Relaxed structures: Rb2Ag2HfS4

In Rb2Ag2HfS4, one Hf atom in 4 was replaced by Nb or Sb. All runs used one cell of 36 atoms, in which the atoms and the lattice relaxed.

Rb2Ag2HfS4 (C222), relaxed in HSE06:
{"group": "C222", "cell": {"a": 6.142, "b": 13.628, "c": 6.114}, "sites": [["Ag", "2b", 0, 0.5, 0], ["Ag", "2d", 0, 0, 0.5], ["Hf", "2a", 0, 0, 0], ["Rb", "4k", 0.25, 0.25, 0.7366], ["S", "8l", 0.2225, 0.1047, 0.2228]]}

Rb2Ag2HfS4 (started in C222), relaxed in r2SCAN+D3(BJ)-ATM:
{"group": "C2", "cell": {"a": 6.044, "b": 13.374, "c": 6.021, "beta": 90.0}, "sites": [["Ag", "2a", 0, 0, 0], ["Ag", "2b", 0, 0.5, 0.5], ["Hf", "2a", 0, 0.5, 0], ["Rb", "4c", 0.25, 0.25, 0.2694], ["S", "4c", 0.2262, 0.3929, 0.7743], ["S", "4c", 0.2262, 0.607, 0.2257]]}

Nb substituting for Hf in Rb2Ag2HfS4 (C222), 1 in 4, spin-polarized, relaxed in HSE06:
36
Lattice="-3.0679 6.81 6.1031 -3.0679 -6.81 6.1031 12.2718 0 0" pbc="T T T"
Nb 3.068 -0.001 0
Ag 6.135 0.001 0.008
Hf 9.204 0.001 0
S 1.739 -1.435 1.314
S 4.391 1.435 1.319
S 7.84 -1.426 1.366
S 10.573 1.428 1.361
Ag 3.063 -0.002 3.041
Ag 9.209 0 3.057
Rb 1.563 -3.434 4.497
Rb 7.654 -3.391 4.497
Rb -1.542 3.416 4.499
Rb 4.593 3.41 4.497
S 4.443 -1.421 4.731
S 1.694 1.425 4.733
S -1.708 -1.435 4.753
S 7.844 1.43 4.75
Hf -3.067 0 6.115
Ag 0 -0.007 6.103
Hf 3.067 0 6.091
Ag 6.136 0.007 6.103
S 1.708 -1.435 7.454
S 7.829 -1.421 7.476
S -1.694 1.425 7.473
S 4.428 1.43 7.456
Rb -1.563 -3.434 7.709
Rb 4.618 -3.391 7.709
Rb 1.542 3.416 7.707
Rb 7.679 3.41 7.71
Ag 3.063 0 9.149
Ag -3.063 -0.002 9.166
S 4.432 -1.426 10.841
S 1.699 1.428 10.845
S -1.739 -1.435 10.892
S -4.391 1.435 10.887
Ag 6.137 0.001 12.198

Nb substituting for Hf in Rb2Ag2HfS4 (C222), 1 in 4, spin-polarized, relaxed in PBEsol:
36
Lattice="-2.9906 6.6535 5.9566 -2.9906 -6.6535 5.9566 11.9652 0 0.0013" pbc="T T T"
Hf 8.974 0.001 0.001
S 1.665 -1.424 1.31
S 4.314 1.421 1.308
S 7.6 -1.417 1.362
S 10.35 1.415 1.362
Ag 2.983 0.006 2.956
Ag 8.977 -0.004 2.986
Rb 1.515 -3.33 4.369
Rb 7.443 -3.3 4.376
Rb -1.5 3.313 4.367
Rb 4.507 3.32 4.376
S -1.631 -1.43 4.611
S 4.368 -1.41 4.575
S 1.617 1.423 4.582
S 7.613 1.421 4.607
Hf 2.992 0 5.94
Hf -2.99 0 5.974
Ag 0.001 -0.003 5.957
Ag 5.983 0.003 5.958
Ag -2.977 6.651 5.956
Nb 0.001 6.651 5.957
Ag 2.978 6.651 5.958
S 1.632 -1.43 7.303
S 7.599 -1.41 7.34
S -1.616 1.423 7.332
S 4.353 1.421 7.308
Rb -1.514 -3.33 7.545
Rb 4.524 -3.3 7.539
Rb 1.501 3.313 7.547
Rb 7.459 3.32 7.539
Ag 2.99 -0.004 8.929
Ag -2.982 0.006 8.957
S -1.664 -1.424 10.603
S 4.366 -1.417 10.553
S -4.313 1.421 10.606
S 1.617 1.415 10.553

Nb substituting for Hf in Rb2Ag2HfS4 (C222), 1 in 4, spin-polarized, relaxed in r2SCAN:
36
Lattice="-3.04 6.7542 6.0478 -3.04 -6.7542 6.0478 12.1619 0 0.0009" pbc="T T T"
Nb 3.04 0 0
Ag 6.08 0.001 0.007
Hf 9.121 0 0.001
S 1.702 -1.443 1.317
S 4.374 1.444 1.319
S 7.755 -1.431 1.366
S 10.491 1.43 1.363
Ag 3.036 0 3.011
Ag 9.125 -0.001 3.032
Rb 1.542 -3.394 4.428
Rb 7.59 -3.368 4.435
Rb -1.528 3.382 4.431
Rb 4.555 3.381 4.431
S -1.678 -1.438 4.701
S 4.418 -1.425 4.674
S 1.665 1.431 4.677
S 7.76 1.433 4.698
Ag 0 -0.002 6.048
Hf 3.041 0 6.033
Ag 6.081 0.002 6.048
Hf -3.04 0 6.063
S 1.679 -1.438 7.395
S 7.745 -1.425 7.423
S -1.664 1.431 7.419
S 4.403 1.433 7.399
Rb -1.541 -3.394 7.668
Rb 4.573 -3.368 7.662
Rb 1.529 3.382 7.665
Rb 7.608 3.381 7.666
Ag -3.035 0 9.085
Ag 3.038 -0.001 9.065
S 4.408 -1.431 10.731
S 1.672 1.43 10.734
S -1.701 -1.443 10.78
S -4.374 1.444 10.777
Ag 6.083 0.001 12.09

Nb substituting for Hf in Rb2Ag2HfS4 (C222), 1 in 4, spin-polarized, relaxed in r2SCAN+D3(BJ)-ATM:
36
Lattice="-3.0174 6.6855 6.0056 -3.0174 -6.6855 6.0056 12.0708 0 0.0005" pbc="T T T"
Nb 3.018 0.001 0
Ag 6.034 0.001 0.007
Hf 9.053 -0.001 0
S 1.682 -1.445 1.314
S 4.349 1.448 1.317
S 7.688 -1.434 1.362
S 10.421 1.431 1.36
Ag 3.013 0.001 2.991
Ag 9.056 -0.002 3.01
Rb 1.527 -3.355 4.381
Rb 7.536 -3.338 4.392
Rb -1.515 3.347 4.386
Rb 4.523 3.346 4.385
S 4.393 -1.427 4.634
S 1.644 1.434 4.638
S -1.657 -1.44 4.661
S 7.692 1.434 4.658
Hf -3.017 0 6.021
Ag 0 -0.001 6.006
Hf 3.018 0 5.991
Ag 6.036 0.001 6.006
S 1.657 -1.44 7.35
S 7.679 -1.427 7.378
S -1.643 1.434 7.374
S 4.379 1.434 7.354
Rb -1.527 -3.355 7.63
Rb 4.535 -3.338 7.62
Rb 1.515 3.347 7.625
Rb 7.549 3.346 7.627
Ag -3.012 0.001 9.021
Ag 3.015 -0.002 9.002
S 4.384 -1.434 10.65
S -1.682 -1.445 10.697
S -4.349 1.448 10.695
S 1.65 1.431 10.652
Ag 6.037 0.001 12.005

Sb substituting for Hf in Rb2Ag2HfS4 (C222), 1 in 4, spin-polarized, relaxed in HSE06:
36
Lattice="-3.0855 6.8261 6.1417 -3.0855 -6.8261 6.1417 12.3427 0 0.0003" pbc="T T T"
Ag 6.224 0.003 0.009
S 1.657 -1.481 1.414
S 7.902 -1.426 1.371
S 10.621 1.44 1.365
S 4.502 1.468 1.417
Ag 3.074 -0.013 3.126
Ag 9.265 0.009 3.066
Rb 7.67 -3.376 4.513
Rb -1.522 3.413 4.544
Rb 4.631 3.41 4.548
Rb 1.559 -3.447 4.577
S -1.717 -1.423 4.764
S 4.459 -1.43 4.799
S 1.712 1.425 4.795
S 7.888 1.428 4.769
Hf 6.171 -6.818 6.142
Ag 0 -0.016 6.142
Ag 6.171 0.015 6.142
Hf 9.258 0 6.127
Sb 0 6.816 6.142
Hf 3.085 0 6.157
S 1.717 -1.423 7.52
S 7.884 -1.43 7.485
S -1.712 1.425 7.488
S 4.454 1.428 7.515
Rb -1.559 -3.447 7.706
Rb 1.522 3.413 7.74
Rb 7.712 3.41 7.736
Rb 4.673 -3.376 7.771
Ag -3.074 -0.013 9.158
Ag 3.078 0.009 9.218
S -1.657 -1.481 10.869
S 4.441 -1.426 10.913
S 1.722 1.44 10.919
S -4.501 1.468 10.866
Ag 6.119 0.003 12.275

Sb substituting for Hf in Rb2Ag2HfS4 (C222), 1 in 4, spin-polarized, relaxed in PBEsol:
36
Lattice="-3.0031 6.6573 5.9801 -3.0031 -6.6573 5.9801 12.0137 0 0.0006" pbc="T T T"
Ag 6.038 0.001 0.002
S 1.566 -1.502 1.417
S 7.648 -1.413 1.37
S 10.379 1.427 1.367
S 4.434 1.489 1.419
Ag 3 -0.011 3.012
Ag 9.014 0.009 2.99
Rb 1.516 -3.359 4.431
Rb 7.47 -3.296 4.382
Rb -1.487 3.328 4.405
Rb 4.516 3.326 4.411
S -1.636 -1.412 4.611
S 4.382 -1.419 4.624
S 1.628 1.41 4.616
S 7.642 1.42 4.618
Ag 8.979 -6.656 5.979
Hf 6.007 -6.649 5.981
Hf -3.003 0 5.978
Ag 0 -0.01 5.98
Hf 3.004 0 5.982
Ag 6.007 0.01 5.981
Sb 0 6.65 5.98
S 1.637 -1.412 7.35
S 7.633 -1.419 7.337
S -1.627 1.41 7.344
S 4.372 1.42 7.343
Rb -1.515 -3.359 7.53
Rb 4.544 -3.296 7.579
Rb 1.488 3.328 7.555
Rb 7.499 3.326 7.551
Ag -3 -0.011 8.949
Ag 3.001 0.009 8.972
S -1.565 -1.502 10.544
S -4.434 1.489 10.542
S 4.367 -1.413 10.592
S 1.636 1.427 10.595

Sb substituting for Hf in Rb2Ag2HfS4 (C222), 1 in 4, spin-polarized, relaxed in r2SCAN:
36
Lattice="-3.0557 6.768 6.0779 -3.0557 -6.768 6.0779 12.2238 0 0.0004" pbc="T T T"
Ag 6.16 0.003 0.006
S 1.619 -1.502 1.414
S 7.81 -1.43 1.37
S 10.533 1.444 1.365
S 4.482 1.489 1.418
Ag 9.174 0.01 3.037
Ag 3.048 -0.013 3.079
Rb 7.602 -3.35 4.445
Rb 1.545 -3.419 4.494
Rb -1.515 3.387 4.47
Rb 4.589 3.382 4.473
S -1.688 -1.427 4.707
S 4.433 -1.434 4.729
S 1.68 1.426 4.723
S 7.8 1.434 4.713
Hf 6.112 -6.76 6.078
Ag 0 -0.015 6.078
Hf 3.056 0 6.085
Ag 6.112 0.014 6.078
Hf 9.168 0 6.071
Sb 0 6.759 6.078
S 1.689 -1.427 7.449
S 7.791 -1.434 7.427
S -1.679 1.426 7.433
S 4.424 1.434 7.443
Rb -1.544 -3.419 7.662
Rb 4.622 -3.35 7.711
Rb 1.515 3.387 7.686
Rb 7.635 3.382 7.683
Ag -3.047 -0.013 9.077
Ag 3.05 0.01 9.119
S -1.618 -1.502 10.742
S -4.482 1.489 10.738
S 4.414 -1.43 10.787
S 1.691 1.444 10.792
Ag 6.064 0.003 12.151

Sb substituting for Hf in Rb2Ag2HfS4 (C222), 1 in 4, spin-polarized, relaxed in r2SCAN+D3(BJ)-ATM:
36
Lattice="-3.03 6.7053 6.0262 -3.03 -6.7053 6.0262 12.1202 0 0.0001" pbc="T T T"
Ag 6.096 0.002 0.004
S 1.597 -1.518 1.405
S 7.732 -1.43 1.366
S 10.456 1.445 1.361
S 4.455 1.505 1.41
Ag 3.024 -0.013 3.034
Ag 9.095 0.011 3.013
Rb 1.531 -3.385 4.442
Rb 7.54 -3.321 4.395
Rb -1.5 3.353 4.418
Rb 4.554 3.351 4.423
S -1.668 -1.43 4.663
S 4.407 -1.434 4.673
S 1.655 1.425 4.665
S 7.727 1.439 4.671
Hf 6.06 -6.697 6.026
Hf -3.03 0 6.026
Ag 0 -0.014 6.026
Hf 3.03 0 6.026
Ag 6.06 0.013 6.026
Sb 0 6.698 6.026
S 1.668 -1.43 7.39
S 7.714 -1.434 7.38
S -1.655 1.425 7.387
S 4.394 1.439 7.382
Rb -1.531 -3.385 7.61
Rb 1.5 3.353 7.635
Rb 7.567 3.351 7.629
Rb 4.581 -3.321 7.657
Ag -3.024 -0.013 9.018
Ag 3.025 0.011 9.039
S -1.596 -1.518 10.648
S -4.455 1.505 10.643
S 4.388 -1.43 10.687
S 1.665 1.445 10.692
Ag 6.025 0.002 12.049
